Relaxed surfaces of Pr4O4Se3 (Amm2)

Miller indices refer to the conventional cell with roughly a = 8.6 Å, b = 4.0 Å, c = 12.9 Å. A slab's termination, or an adsorbate's site, needn't be the most stable one. Unless it was free, the lattice is the bulk crystal's, which may come from another functional.

A (100) slab (8 O, 8 Pr and 6 Se atoms), relaxed in r2SCAN with the first 8 atoms held:
22
Lattice="4.0582 0 0 0 13.0892 0 0 0 24.111" pbc="T T F"
Se 0 0.101 10.815
Se 2.029 6.646 10.815
Pr 2.029 2.216 12.055
O 0 3.502 12.055
Pr 0 8.76 12.055
O 2.029 10.046 12.055
Se 0 0.101 13.296
Se 2.029 6.646 13.296
O 0 3.211 7.909
Pr 2.029 2.043 8.005
Se 0 12.775 8.012
Pr 2.029 10.916 9.82
O 2.029 3.24 9.937
Pr 0 4.443 9.929
O 0 9.825 9.983
O 2.029 3.28 14.128
O 0 9.784 14.174
Pr 2.029 10.987 14.182
Pr 0 4.371 14.291
Se 2.029 6.231 16.099
Pr 0 8.587 16.106
O 2.029 9.756 16.202

A (100) slab (8 O, 8 Pr and 6 Se atoms), relaxed in r2SCAN with the first 13 atoms held:
22
Lattice="4.0582 0 0 0 13.0892 0 0 0 24.111" pbc="T T F"
O 0 3.211 6.659
Pr 2.029 2.043 6.755
Se 0 12.775 6.762
Pr 2.029 10.916 8.57
O 2.029 3.24 8.687
Pr 0 4.443 8.679
O 0 9.825 8.733
Se 0 0.101 9.565
Se 2.029 6.646 9.565
Pr 2.029 2.216 10.805
O 0 3.502 10.805
Pr 0 8.76 10.805
O 2.029 10.046 10.805
Se 0 0.248 12.238
Se 2.029 6.69 12.39
O 2.029 3.282 12.881
O 0 9.859 12.885
Pr 2.029 11.046 12.902
Pr 0 4.329 13.031
Pr 0 8.598 14.762
O 2.029 9.745 14.898
Se 2.029 6.2 14.962

A (100) slab with H added as an adsorbate (1 H, 16 O, 16 Pr and 12 Se atoms), relaxed in r2SCAN with the first 26 atoms held:
45
Lattice="8.1164 0 0 0 13.0892 0 0 0 24.111" pbc="T T F"
O 0 3.211 6.659
O 4.058 3.211 6.659
Pr 2.029 2.043 6.755
Pr 6.087 2.043 6.755
Se 0 12.775 6.762
Se 4.058 12.775 6.762
Pr 2.029 10.916 8.57
Pr 6.087 10.916 8.57
O 2.029 3.24 8.687
O 6.087 3.24 8.687
Pr 0 4.443 8.679
Pr 4.058 4.443 8.679
O 0 9.825 8.733
O 4.058 9.825 8.733
Se 0 0.101 9.565
Se 4.058 0.101 9.565
Se 2.029 6.646 9.565
Se 6.087 6.646 9.565
Pr 2.029 2.216 10.805
Pr 6.087 2.216 10.805
O 0 3.502 10.805
O 4.058 3.502 10.805
Pr 0 8.76 10.805
Pr 4.058 8.76 10.805
O 2.029 10.046 10.805
O 6.087 10.046 10.805
Se 6.086 6.679 12.229
Se 2.03 6.615 12.275
Se 0.027 0.389 12.577
Se 4.029 0.393 12.6
O 6.089 3.368 12.885
O 4.061 9.874 12.883
O 8.113 9.874 12.883
Pr 2.03 11.131 12.885
Pr 6.086 11.136 12.89
Pr 4.152 4.428 13.05
Pr 8.023 4.432 13.048
O 2.028 3.199 13.111
H 2.032 2.342 13.566
Pr 0.002 8.701 14.791
Pr 4.054 8.702 14.792
Se 2.026 6.231 14.909
Se 6.087 6.239 14.897
O 2.029 9.815 14.906
O 6.087 9.819 14.906

A (100) slab with H added as an adsorbate (1 H, 16 O, 16 Pr and 12 Se atoms, net moment 1 μB), relaxed in r2SCAN with the first 26 atoms held:
45
Lattice="8.1164 0 0 0 13.0892 0 0 0 24.111" pbc="T T F"
O 0 3.211 6.659
O 4.058 3.211 6.659
Pr 2.029 2.043 6.755
Pr 6.087 2.043 6.755
Se 0 12.775 6.762
Se 4.058 12.775 6.762
Pr 2.029 10.916 8.57
Pr 6.087 10.916 8.57
O 2.029 3.24 8.687
O 6.087 3.24 8.687
Pr 0 4.443 8.679
Pr 4.058 4.443 8.679
O 0 9.825 8.733
O 4.058 9.825 8.733
Se 0 0.101 9.565
Se 4.058 0.101 9.565
Se 2.029 6.646 9.565
Se 6.087 6.646 9.565
Pr 2.029 2.216 10.805
Pr 6.087 2.216 10.805
O 0 3.502 10.805
O 4.058 3.502 10.805
Pr 0 8.76 10.805
Pr 4.058 8.76 10.805
O 2.029 10.046 10.805
O 6.087 10.046 10.805
Se 4.061 0.242 12.231
Se 2.028 6.695 12.393
Se 6.089 6.695 12.39
Se 0.002 0.396 12.946
O 2.031 3.295 12.875
O 6.086 3.293 12.875
O 0 9.872 12.878
O 4.058 9.857 12.894
Pr 2.032 11.04 12.914
Pr 6.084 11.039 12.916
Pr 0 4.341 13.024
Pr 4.059 4.338 13.027
H 0.021 0.853 14.35
Pr 0.001 8.595 14.753
Pr 4.059 8.583 14.76
O 2.032 9.733 14.892
O 6.087 9.732 14.893
Se 2.026 6.197 14.965
Se 6.091 6.198 14.964

A (100) slab (16 O, 16 Pr and 12 Se atoms), relaxed in r2SCAN with the first 26 atoms held:
44
Lattice="8.1164 0 0 0 13.0892 0 0 0 24.111" pbc="T T F"
O 0 3.211 6.659
O 4.058 3.211 6.659
Pr 2.029 2.043 6.755
Pr 6.087 2.043 6.755
Se 0 12.775 6.762
Se 4.058 12.775 6.762
Pr 2.029 10.916 8.57
Pr 6.087 10.916 8.57
O 2.029 3.24 8.687
O 6.087 3.24 8.687
Pr 0 4.443 8.679
Pr 4.058 4.443 8.679
O 0 9.825 8.733
O 4.058 9.825 8.733
Se 0 0.101 9.565
Se 4.058 0.101 9.565
Se 2.029 6.646 9.565
Se 6.087 6.646 9.565
Pr 2.029 2.216 10.805
Pr 6.087 2.216 10.805
O 0 3.502 10.805
O 4.058 3.502 10.805
Pr 0 8.76 10.805
Pr 4.058 8.76 10.805
O 2.029 10.046 10.805
O 6.087 10.046 10.805
Se 0 0.249 12.239
Se 4.058 0.249 12.239
Se 2.029 6.699 12.398
Se 6.087 6.698 12.394
O 2.029 3.288 12.88
O 6.087 3.288 12.88
O 0 9.862 12.889
O 4.058 9.862 12.889
Pr 2.029 11.049 12.903
Pr 6.087 11.049 12.903
Pr 0 4.333 13.024
Pr 4.058 4.333 13.024
Pr 0 8.611 14.772
Pr 4.058 8.611 14.772
O 2.029 9.756 14.904
O 6.087 9.757 14.904
Se 2.029 6.215 14.965
Se 6.087 6.215 14.963

A (100) slab (16 O, 16 Pr and 12 Se atoms), relaxed in HSE06+D4 with the first 26 atoms held:
44
Lattice="8.1164 0 0 0 13.0892 0 0 0 24.111" pbc="T T F"
O 0 3.211 6.659
O 4.058 3.211 6.659
Pr 2.029 2.043 6.755
Pr 6.087 2.043 6.755
Se 0 12.775 6.762
Se 4.058 12.775 6.762
Pr 2.029 10.916 8.57
Pr 6.087 10.916 8.57
O 2.029 3.24 8.687
O 6.087 3.24 8.687
Pr 0 4.443 8.679
Pr 4.058 4.443 8.679
O 0 9.825 8.733
O 4.058 9.825 8.733
Se 0 0.101 9.565
Se 4.058 0.101 9.565
Se 2.029 6.646 9.565
Se 6.087 6.646 9.565
Pr 2.029 2.216 10.805
Pr 6.087 2.216 10.805
O 0 3.502 10.805
O 4.058 3.502 10.805
Pr 0 8.76 10.805
Pr 4.058 8.76 10.805
O 2.029 10.046 10.805
O 6.087 10.046 10.805
Se 0 0.236 12.194
Se 4.058 0.236 12.194
Se 2.029 6.685 12.345
Se 6.087 6.685 12.345
O 2.029 3.302 12.857
O 6.087 3.302 12.857
O 0 9.867 12.863
O 4.058 9.867 12.863
Pr 2.029 11.041 12.874
Pr 6.087 11.041 12.874
Pr 0 4.341 12.991
Pr 4.058 4.341 12.991
Pr 0 8.613 14.73
Pr 4.058 8.613 14.73
Se 2.029 6.227 14.899
Se 6.087 6.227 14.899
O 2.029 9.745 14.858
O 6.087 9.745 14.858

A (100) slab with H added as an adsorbate (1 H, 16 O, 16 Pr and 12 Se atoms, net moment 1 μB), relaxed in HSE06+D4 with the first 26 atoms held:
45
Lattice="8.1164 0 0 0 13.0892 0 0 0 24.111" pbc="T T F"
O 0 3.211 6.659
O 4.058 3.211 6.659
Pr 2.029 2.043 6.755
Pr 6.087 2.043 6.755
Se 0 12.775 6.762
Se 4.058 12.775 6.762
Pr 2.029 10.916 8.57
Pr 6.087 10.916 8.57
O 2.029 3.24 8.687
O 6.087 3.24 8.687
Pr 0 4.443 8.679
Pr 4.058 4.443 8.679
O 0 9.825 8.733
O 4.058 9.825 8.733
Se 0 0.101 9.565
Se 4.058 0.101 9.565
Se 2.029 6.646 9.565
Se 6.087 6.646 9.565
Pr 2.029 2.216 10.805
Pr 6.087 2.216 10.805
O 0 3.502 10.805
O 4.058 3.502 10.805
Pr 0 8.76 10.805
Pr 4.058 8.76 10.805
O 2.029 10.046 10.805
O 6.087 10.046 10.805
Se 8.107 0.281 12.188
Se 2.044 6.609 12.236
Se 6.074 6.663 12.161
Se 3.973 0.423 12.938
O 6.118 3.374 12.862
O 4.052 9.848 12.864
O 8.1 9.892 12.866
Pr 2.057 11.113 12.87
Pr 6.033 11.118 12.873
Pr 4.164 4.398 13.027
Pr 8.028 4.472 13.008
O 2.001 3.197 13.086
H 2.149 2.358 13.549
Se 2.023 6.25 14.844
Se 6.08 6.26 14.824
Pr 4.044 8.699 14.784
Pr 8.107 8.711 14.753
O 2.022 9.8 14.869
O 6.071 9.804 14.868
